Relaxed point defects in Ag3PSe4 (Pmn21)

Each is one defect in a periodic cell, named by the atoms that it adds and removes. Nearby atoms may have rearranged, and its site needn't be the most stable one. Unless it was free, the lattice is the bulk crystal's, which may come from another functional.

One Ag vacancy (Ag23P8Se32), relaxed in r2SCAN:
63
Lattice="7.9589 7.3431 -6.6739 7.9589 -7.3431 -6.6739 -7.9589 -7.3431 -6.6739" pbc="T T T"
Ag 6.174 -5.317 -17.097
Ag 3.951 -8.599 -16.316
Se 8.238 -6.686 -16.279
Se 3.93 -6.006 -15.82
Ag 5.66 -2.18 -13.803
Ag 10.29 -2.172 -13.816
Ag 2.35 -2.005 -13.792
Ag 13.514 -2.044 -13.825
Ag 2.352 -9.621 -13.665
Ag 5.593 -9.414 -13.727
Ag 8.03 -6.377 -13.632
P 4.005 -5.897 -13.593
Ag 0.158 -13.614 -13.166
Ag 0.028 -6.073 -12.957
Se 5.88 -4.824 -13.017
Se 10.1 -4.785 -12.907
Se 2.261 -4.654 -12.926
Se 2.277 -12.132 -12.702
Se 4.076 -0.531 -12.555
Se 0.027 -8.673 -12.482
Se 3.923 -7.853 -12.509
Se -0.025 -1.51 -12.531
Se 7.976 -1.384 -12.468
Se 11.872 -0.515 -12.531
Ag 9.549 2.107 -10.453
Ag 9.709 -5.289 -10.381
Ag -1.578 -5.222 -10.424
Ag 1.581 -5.234 -10.422
Ag 6.147 -5.218 -10.442
Ag 6.177 2.017 -10.367
P 0.028 -1.407 -10.29
P 0.003 -8.842 -10.25
P 7.947 -1.472 -10.236
Se -1.839 -9.999 -9.682
Ag -4 -8.493 -9.654
Ag 3.981 -1.046 -9.718
Se 1.699 -10.141 -9.637
Ag 3.843 -8.65 -9.62
Se 9.709 -2.678 -9.552
Se -1.751 -2.588 -9.573
Se 1.814 -2.605 -9.635
Se 6.115 -2.612 -9.627
Se 7.901 -6.795 -9.283
Se -0.007 -6.881 -9.164
Se 3.919 -6.04 -9.157
Se 7.949 0.495 -9.179
Se -3.926 -5.919 -9.114
Se 3.831 1.509 -9.122
Ag 5.672 -2.151 -7.062
Ag 2.395 -1.997 -7.146
P -3.957 -5.858 -6.877
P 3.994 -5.894 -6.933
P 3.985 1.487 -6.927
Ag 0.071 -6.139 -6.302
Se 5.852 -4.804 -6.335
Se 2.248 -4.652 -6.272
Se 5.757 2.692 -6.255
Se -2.138 -4.708 -6.248
Se 0.014 -1.453 -5.85
Se 4.057 -0.487 -5.861
P -0.028 -1.434 -3.617
Se -1.813 -2.633 -2.977
Se 1.762 -2.611 -2.942
